Relaxed surfaces of Ta5Mo2W5 (P4/mmm)

Miller indices refer to the conventional cell with roughly a = 3.2 Å, c = 19.3 Å. A slab's termination, or an adsorbate's site, needn't be the most stable one. Unless it was free, the lattice is the bulk crystal's, which may come from another functional.

A (110) slab (8 Mo, 20 Ta and 20 W atoms), relaxed in RPBE:
48
Lattice="4.5827 0 0 0 19.473 0 0 0 21.7741" pbc="T T F"
Ta 0 0 7.534
Mo 2.291 1.641 7.471
Ta 0 3.269 7.505
W 2.291 4.919 7.504
Ta 0 6.529 7.47
W 2.291 8.198 7.543
W 2.291 11.275 7.543
Ta 0 12.944 7.47
W 2.291 14.554 7.504
Ta 0 16.204 7.505
Mo 2.291 17.832 7.471
W 0 9.736 7.58
Ta 2.291 0 9.724
Mo 0 1.63 9.727
Ta 2.291 3.243 9.724
W 0 4.893 9.727
Ta 2.291 6.506 9.731
W 0 8.153 9.74
W 2.291 9.736 9.746
W 0 11.32 9.74
Ta 2.291 12.967 9.731
W 0 14.58 9.727
Ta 2.291 16.23 9.724
Mo 0 17.843 9.727
Ta 0 0 12.05
Mo 2.291 1.63 12.047
Ta 0 3.243 12.05
W 2.291 4.893 12.047
Ta 0 6.506 12.043
W 2.291 8.153 12.034
W 0 9.736 12.028
W 2.291 11.32 12.034
Ta 0 12.967 12.043
W 2.291 14.58 12.047
Ta 0 16.23 12.05
Mo 2.291 17.843 12.047
Ta 2.291 0 14.241
W 0 8.198 14.231
W 2.291 9.736 14.194
W 0 11.275 14.231
Mo 0 1.641 14.303
Ta 2.291 3.269 14.269
W 0 4.919 14.27
Ta 2.291 6.529 14.304
Ta 2.291 12.944 14.304
W 0 14.554 14.27
Ta 2.291 16.204 14.269
Mo 0 17.832 14.303

A (110) slab with CO added as an adsorbate (1 C, 16 Mo, 1 O, 40 Ta and 40 W atoms), relaxed in RPBE with the first 48 atoms held:
98
Lattice="9.1655 0 0 0 19.473 0 0 0 21.7741" pbc="T T F"
Mo 2.291 1.641 6.221
Mo 6.874 1.641 6.221
Ta 0 6.529 6.22
Ta 4.583 6.529 6.22
Ta 0 12.944 6.22
Ta 4.583 12.944 6.22
Mo 2.291 17.832 6.221
Mo 6.874 17.832 6.221
Ta 0 0 6.284
Ta 4.583 0 6.284
Ta 0 3.269 6.255
Ta 4.583 3.269 6.255
W 2.291 4.919 6.254
W 6.874 4.919 6.254
W 2.291 8.198 6.293
W 6.874 8.198 6.293
W 0 9.736 6.33
W 4.583 9.736 6.33
W 2.291 11.275 6.293
W 6.874 11.275 6.293
W 2.291 14.554 6.254
W 6.874 14.554 6.254
Ta 0 16.204 6.255
Ta 4.583 16.204 6.255
Ta 2.291 0 8.474
Ta 6.874 0 8.474
Mo 0 1.63 8.477
Mo 4.583 1.63 8.477
Ta 2.291 3.243 8.474
Ta 6.874 3.243 8.474
W 0 4.893 8.477
W 4.583 4.893 8.477
Ta 2.291 6.506 8.481
Ta 6.874 6.506 8.481
W 0 8.153 8.49
W 4.583 8.153 8.49
W 2.291 9.736 8.496
W 6.874 9.736 8.496
W 0 11.32 8.49
W 4.583 11.32 8.49
Ta 2.291 12.967 8.481
Ta 6.874 12.967 8.481
W 0 14.58 8.477
W 4.583 14.58 8.477
Ta 2.291 16.23 8.474
Ta 6.874 16.23 8.474
Mo 0 17.843 8.477
Mo 4.583 17.843 8.477
Mo 2.299 1.631 10.818
Mo 6.875 1.632 10.796
Ta 0.001 3.239 10.79
Ta 4.584 3.241 10.817
W 2.281 4.897 10.824
W 6.879 4.902 10.814
Ta 4.579 6.5 10.793
Ta 9.161 6.529 10.759
W 2.291 8.153 10.786
W 6.868 8.157 10.78
W 4.581 9.738 10.778
W 9.164 9.741 10.778
W 2.291 11.318 10.785
W 6.873 11.321 10.784
Ta 0 12.966 10.793
Ta 4.582 12.965 10.793
W 2.293 14.577 10.798
W 6.875 14.576 10.797
Ta 0 16.227 10.802
Ta 4.586 16.223 10.798
Mo 2.302 17.841 10.796
Mo 6.875 17.838 10.79
Ta 4.597 19.47 10.794
Ta 9.16 19.463 10.796
W 2.283 9.725 12.946
W 6.876 9.735 12.94
Ta 6.893 0 12.994
W 4.589 4.895 13.035
W 4.583 8.211 12.981
W 9.157 8.153 12.976
W 0.001 11.261 12.979
W 4.579 11.273 12.987
W 0 14.541 13.02
W 4.584 14.547 13.027
Ta 2.294 16.197 13.016
Ta 6.878 16.194 13.02
Mo 9.156 17.823 13.04
Ta 2.337 19.443 12.975
Mo 4.64 1.612 13.082
Mo 9.136 1.635 13.06
Ta 2.357 3.241 13.11
Ta 6.868 3.28 13.055
W 9.157 4.97 13.083
Ta 2.313 6.534 13.066
Ta 6.833 6.547 13.082
Ta 2.292 12.935 13.053
Ta 6.874 12.938 13.053
Mo 4.592 17.805 13.053
C 0.351 3.473 14.329
O 1.045 2.552 14.93

A (110) slab with CO added as an adsorbate (1 C, 16 Mo, 1 O, 40 Ta and 40 W atoms), relaxed in RPBE with the first 48 atoms held:
98
Lattice="9.1655 0 0 0 19.473 0 0 0 21.7741" pbc="T T F"
Mo 2.291 1.641 6.221
Mo 6.874 1.641 6.221
Ta 0 6.529 6.22
Ta 4.583 6.529 6.22
Ta 0 12.944 6.22
Ta 4.583 12.944 6.22
Mo 2.291 17.832 6.221
Mo 6.874 17.832 6.221
Ta 0 0 6.284
Ta 4.583 0 6.284
Ta 0 3.269 6.255
Ta 4.583 3.269 6.255
W 2.291 4.919 6.254
W 6.874 4.919 6.254
W 2.291 8.198 6.293
W 6.874 8.198 6.293
W 0 9.736 6.33
W 4.583 9.736 6.33
W 2.291 11.275 6.293
W 6.874 11.275 6.293
W 2.291 14.554 6.254
W 6.874 14.554 6.254
Ta 0 16.204 6.255
Ta 4.583 16.204 6.255
Ta 2.291 0 8.474
Ta 6.874 0 8.474
Mo 0 1.63 8.477
Mo 4.583 1.63 8.477
Ta 2.291 3.243 8.474
Ta 6.874 3.243 8.474
W 0 4.893 8.477
W 4.583 4.893 8.477
Ta 2.291 6.506 8.481
Ta 6.874 6.506 8.481
W 0 8.153 8.49
W 4.583 8.153 8.49
W 2.291 9.736 8.496
W 6.874 9.736 8.496
W 0 11.32 8.49
W 4.583 11.32 8.49
Ta 2.291 12.967 8.481
Ta 6.874 12.967 8.481
W 0 14.58 8.477
W 4.583 14.58 8.477
Ta 2.291 16.23 8.474
Ta 6.874 16.23 8.474
Mo 0 17.843 8.477
Mo 4.583 17.843 8.477
W 9.162 9.769 10.735
Mo 2.301 1.626 10.796
Mo 6.874 1.623 10.791
Ta 4.593 3.241 10.797
Ta 9.161 3.227 10.791
W 2.295 4.894 10.822
W 6.879 4.894 10.803
Ta 0.001 6.504 10.784
Ta 4.582 6.503 10.815
W 2.282 8.157 10.801
W 6.882 8.16 10.8
W 4.581 9.732 10.776
W 2.296 11.322 10.786
W 6.864 11.325 10.782
Ta -0.001 12.978 10.793
Ta 4.58 12.969 10.791
W 2.293 14.579 10.797
W 6.871 14.582 10.796
Ta 0 16.229 10.801
Ta 4.581 16.227 10.8
Mo 2.292 17.84 10.798
Mo 6.873 17.838 10.797
Ta -0.001 19.469 10.801
Ta 4.585 19.466 10.797
W 2.312 9.735 12.946
Mo 4.586 1.614 13.046
Mo 9.154 1.627 13.039
Ta 2.34 3.232 13.009
Ta 6.887 3.262 13.025
W 4.621 4.901 13.044
W 9.137 4.875 13.037
W 0.001 8.236 13.026
W 4.584 8.182 12.996
W 6.839 9.744 12.957
W 9.164 11.241 12.954
W 4.586 11.287 12.988
Ta 6.867 12.952 13.05
W 0.001 14.554 13.018
W 4.578 14.553 13.026
Ta 2.289 16.198 13.02
Ta 6.872 16.201 13.018
Ta 2.293 19.468 12.99
Ta 6.876 19.458 12.994
Ta 6.884 6.527 13.099
Ta 2.29 12.939 13.054
Mo 4.581 17.825 13.061
Mo 9.163 17.823 13.05
Ta 2.325 6.507 13.158
C 0.234 6.701 14.281
O 0.985 5.798 14.895

A (110) slab with CO added as an adsorbate (1 C, 16 Mo, 1 O, 40 Ta and 40 W atoms), relaxed in RPBE with the first 48 atoms held:
98
Lattice="9.1655 0 0 0 19.473 0 0 0 21.7741" pbc="T T F"
Mo 2.291 1.641 6.221
Mo 6.874 1.641 6.221
Ta 0 6.529 6.22
Ta 4.583 6.529 6.22
Ta 0 12.944 6.22
Ta 4.583 12.944 6.22
Mo 2.291 17.832 6.221
Mo 6.874 17.832 6.221
Ta 0 0 6.284
Ta 4.583 0 6.284
Ta 0 3.269 6.255
Ta 4.583 3.269 6.255
W 2.291 4.919 6.254
W 6.874 4.919 6.254
W 2.291 8.198 6.293
W 6.874 8.198 6.293
W 0 9.736 6.33
W 4.583 9.736 6.33
W 2.291 11.275 6.293
W 6.874 11.275 6.293
W 2.291 14.554 6.254
W 6.874 14.554 6.254
Ta 0 16.204 6.255
Ta 4.583 16.204 6.255
Ta 2.291 0 8.474
Ta 6.874 0 8.474
Mo 0 1.63 8.477
Mo 4.583 1.63 8.477
Ta 2.291 3.243 8.474
Ta 6.874 3.243 8.474
W 0 4.893 8.477
W 4.583 4.893 8.477
Ta 2.291 6.506 8.481
Ta 6.874 6.506 8.481
W 0 8.153 8.49
W 4.583 8.153 8.49
W 2.291 9.736 8.496
W 6.874 9.736 8.496
W 0 11.32 8.49
W 4.583 11.32 8.49
Ta 2.291 12.967 8.481
Ta 6.874 12.967 8.481
W 0 14.58 8.477
W 4.583 14.58 8.477
Ta 2.291 16.23 8.474
Ta 6.874 16.23 8.474
Mo 0 17.843 8.477
Mo 4.583 17.843 8.477
Mo 2.289 1.614 10.782
Mo 6.868 1.622 10.787
Ta 4.582 3.241 10.809
Ta 9.156 3.23 10.81
W 2.285 4.894 10.817
W 6.881 4.89 10.827
Ta 4.582 6.503 10.807
Ta 9.161 6.51 10.805
W 2.29 8.165 10.769
W 6.87 8.154 10.779
W 4.588 9.741 10.776
W 9.159 9.74 10.778
W 2.292 11.325 10.784
W 6.874 11.328 10.782
Ta 0 12.967 10.793
Ta 4.582 12.969 10.792
W 2.291 14.579 10.798
W 6.874 14.579 10.797
Ta 0.001 16.224 10.798
Ta 4.581 16.224 10.797
Mo 2.291 17.836 10.796
Mo 6.873 17.832 10.796
Ta 4.586 19.465 10.796
Ta 9.161 19.463 10.798
W 2.293 9.736 12.93
W 6.871 9.767 12.939
Ta 2.295 -0.002 12.983
Mo 9.132 1.609 13.04
Ta 2.293 3.182 13.011
Ta 6.829 3.238 13.035
W 4.603 4.914 13.043
W 4.612 8.226 12.987
W 9.138 8.218 12.972
W 0 11.288 12.982
W 4.579 11.294 12.988
W 0.001 14.55 13.025
W 4.578 14.556 13.026
Ta 2.291 16.199 13.024
Ta 6.875 16.192 13.025
Ta 6.876 19.436 12.989
Mo 4.616 1.588 13.057
W 9.124 4.903 13.131
Ta 6.836 6.543 13.072
Ta 2.29 6.604 13.056
Ta 2.294 12.948 13.06
Ta 6.871 12.953 13.06
Mo 4.576 17.802 13.061
Mo 9.163 17.81 13.056
C 1.497 4.882 14.35
O 2.803 4.9 14.619

A (106) slab (8 Mo, 20 Ta and 20 W atoms), relaxed in RPBE:
48
Lattice="3.2405 0 0 0 27.5177 0 0 0 21.8546" pbc="T T F"
Ta 0 0.04 7.511
Ta 0 9.176 7.53
W 1.62 11.476 7.539
Ta 0 13.776 7.55
Mo 1.62 16.07 7.511
Ta 0 18.353 7.55
Mo 1.62 20.654 7.501
Ta 0 22.953 7.509
W 1.62 25.265 7.523
W 1.62 2.362 7.622
W 0 4.6 7.645
W 1.62 6.814 7.573
Ta 0 20.65 9.739
W 1.62 22.961 9.746
Ta 0 25.263 9.745
W 1.62 0.053 9.784
W 0 2.299 9.795
W 1.62 4.569 9.798
Ta 0 6.896 9.806
W 1.62 9.184 9.773
Ta 0 11.488 9.781
Mo 1.62 13.777 9.77
Ta 0 16.067 9.759
Mo 1.62 18.362 9.757
Ta 0 22.953 12.049
W 0 0.033 12.06
W 1.62 2.279 12.071
Ta 0 4.587 12.109
W 1.62 6.889 12.109
Ta 0 9.2 12.116
Mo 1.62 11.488 12.098
Ta 0 13.783 12.095
Mo 1.62 16.072 12.084
Ta 0 18.362 12.073
W 1.62 20.666 12.081
W 1.62 25.28 12.057
W 0 25.25 14.209
W 1.62 27.487 14.233
Ta 0 2.292 14.344
W 1.62 4.584 14.332
Ta 0 6.896 14.345
Ta 0 11.496 14.305
Mo 1.62 13.78 14.344
Ta 0 16.073 14.305
W 1.62 18.374 14.316
Ta 0 20.673 14.325
W 1.62 23.036 14.281
Mo 1.62 9.196 14.354

A (106) slab with CO added as an adsorbate (1 C, 16 Mo, 1 O, 40 Ta and 40 W atoms), relaxed in RPBE with the first 48 atoms held:
98
Lattice="6.481 0 0 0 27.5177 0 0 0 21.8546" pbc="T T F"
Ta 0 0.04 6.261
Ta 3.24 0.04 6.261
W 1.62 6.814 6.323
W 4.861 6.814 6.323
Ta 0 9.176 6.28
Ta 3.24 9.176 6.28
W 1.62 11.476 6.289
W 4.861 11.476 6.289
Ta 0 13.776 6.3
Ta 3.24 13.776 6.3
Mo 1.62 16.07 6.261
Mo 4.861 16.07 6.261
Ta 0 18.353 6.3
Ta 3.24 18.353 6.3
Mo 1.62 20.654 6.251
Mo 4.861 20.654 6.251
Ta 0 22.953 6.259
Ta 3.24 22.953 6.259
W 1.62 25.265 6.273
W 4.861 25.265 6.273
W 1.62 2.362 6.372
W 4.861 2.362 6.372
W 0 4.6 6.395
W 3.24 4.6 6.395
W 1.62 0.053 8.534
W 4.861 0.053 8.534
W 0 2.299 8.545
W 3.24 2.299 8.545
W 1.62 4.569 8.548
W 4.861 4.569 8.548
W 1.62 9.184 8.523
W 4.861 9.184 8.523
Ta 0 11.488 8.531
Ta 3.24 11.488 8.531
Mo 1.62 13.777 8.52
Mo 4.861 13.777 8.52
Ta 0 16.067 8.509
Ta 3.24 16.067 8.509
Mo 1.62 18.362 8.507
Mo 4.861 18.362 8.507
Ta 0 20.65 8.489
Ta 3.24 20.65 8.489
W 1.62 22.961 8.496
W 4.861 22.961 8.496
Ta 0 25.263 8.495
Ta 3.24 25.263 8.495
Ta 0 6.896 8.556
Ta 3.24 6.896 8.556
W 0.001 0.02 10.809
W 3.24 0.02 10.809
W 1.62 2.277 10.847
W 4.861 2.258 10.819
W 4.861 6.897 10.833
Mo 1.62 11.497 10.843
Mo 4.861 11.507 10.838
Ta 0 13.79 10.835
Ta 3.241 13.79 10.835
Mo 1.62 16.075 10.83
Mo 4.861 16.074 10.827
Ta 0 18.36 10.82
Ta 3.24 18.36 10.82
W 1.62 20.661 10.831
W 4.861 20.66 10.829
Ta 0 22.948 10.8
Ta 3.241 22.948 10.8
W 1.62 25.274 10.804
W 4.861 25.275 10.804
Ta 3.243 4.579 10.874
Ta 6.478 4.579 10.874
W 1.62 6.893 10.885
Ta 0.001 9.217 10.876
Ta 3.24 9.217 10.876
W 4.861 4.521 13.048
W 1.62 23.027 13.027
W 4.861 23.027 13.032
W 0.002 25.239 12.961
W 3.238 25.239 12.961
W 1.62 27.451 12.998
W 4.861 27.45 12.996
Ta 3.255 2.225 13.105
Ta 6.466 2.225 13.105
Ta 3.313 6.92 13.096
Ta 6.408 6.92 13.096
Mo 1.621 9.257 13.127
Mo 4.861 9.3 13.105
Ta 0.014 11.531 13.062
Ta 3.227 11.531 13.062
Mo 1.62 13.796 13.092
Mo 4.861 13.797 13.102
Ta 3.244 16.079 13.056
Ta 6.477 16.079 13.056
W 1.62 18.368 13.069
W 4.861 18.361 13.065
Ta 0 20.666 13.071
Ta 3.24 20.666 13.071
W 1.62 4.548 13.196
C 1.62 6.082 14.417
O 1.62 7.381 14.697

A (106) slab with CO added as an adsorbate (1 C, 16 Mo, 1 O, 40 Ta and 40 W atoms), relaxed in RPBE with the first 48 atoms held:
98
Lattice="6.481 0 0 0 27.5177 0 0 0 21.8546" pbc="T T F"
Ta 0 0.04 6.261
Ta 3.24 0.04 6.261
W 1.62 6.814 6.323
W 4.861 6.814 6.323
Ta 0 9.176 6.28
Ta 3.24 9.176 6.28
W 1.62 11.476 6.289
W 4.861 11.476 6.289
Ta 0 13.776 6.3
Ta 3.24 13.776 6.3
Mo 1.62 16.07 6.261
Mo 4.861 16.07 6.261
Ta 0 18.353 6.3
Ta 3.24 18.353 6.3
Mo 1.62 20.654 6.251
Mo 4.861 20.654 6.251
Ta 0 22.953 6.259
Ta 3.24 22.953 6.259
W 1.62 25.265 6.273
W 4.861 25.265 6.273
W 1.62 2.362 6.372
W 4.861 2.362 6.372
W 0 4.6 6.395
W 3.24 4.6 6.395
W 1.62 0.053 8.534
W 4.861 0.053 8.534
W 0 2.299 8.545
W 3.24 2.299 8.545
W 1.62 4.569 8.548
W 4.861 4.569 8.548
W 1.62 9.184 8.523
W 4.861 9.184 8.523
Ta 0 11.488 8.531
Ta 3.24 11.488 8.531
Mo 1.62 13.777 8.52
Mo 4.861 13.777 8.52
Ta 0 16.067 8.509
Ta 3.24 16.067 8.509
Mo 1.62 18.362 8.507
Mo 4.861 18.362 8.507
Ta 0 20.65 8.489
Ta 3.24 20.65 8.489
W 1.62 22.961 8.496
W 4.861 22.961 8.496
Ta 0 25.263 8.495
Ta 3.24 25.263 8.495
Ta 0 6.896 8.556
Ta 3.24 6.896 8.556
W 0 0.03 10.815
W 3.243 0.026 10.812
W 1.617 2.269 10.825
W 4.854 2.275 10.834
Ta 3.224 4.578 10.829
Mo 1.625 11.5 10.839
Mo 4.867 11.495 10.841
Ta 0.003 13.784 10.835
Ta 3.243 13.786 10.835
Mo 1.621 16.072 10.828
Mo 4.862 16.072 10.829
Ta 0.001 18.359 10.819
Ta 3.241 18.359 10.82
W 1.62 20.663 10.829
W 4.862 20.662 10.831
Ta 0.001 22.953 10.8
Ta 3.241 22.952 10.799
W 1.62 25.28 10.806
W 4.859 25.281 10.805
Ta 6.48 4.588 10.86
W 1.623 6.902 10.891
W 4.86 6.89 10.883
Ta 0.008 9.209 10.874
Ta 3.248 9.218 10.862
Ta 0 16.077 13.049
W 1.628 23.036 13.029
W 4.858 23.032 13.028
W 0.001 25.243 12.963
W 3.238 25.246 12.965
W 1.612 27.467 12.996
W 4.886 27.46 12.998
Ta 3.237 2.244 13.101
Ta -0.001 2.257 13.112
W 1.67 4.538 13.082
W 4.848 4.572 13.125
Ta 3.285 6.958 13.083
Mo 4.882 9.241 13.107
Mo 1.656 9.288 13.123
Ta 0.01 11.524 13.067
Ta 3.251 11.538 13.062
Mo 1.626 13.784 13.098
Mo 4.866 13.78 13.097
Ta 3.242 16.075 13.057
W 1.618 18.364 13.066
W 4.862 18.365 13.065
Ta 0.001 20.667 13.069
Ta 3.242 20.669 13.068
Ta 0.023 6.984 13.162
C 6.333 4.956 14.375
O 0.823 5.66 14.918
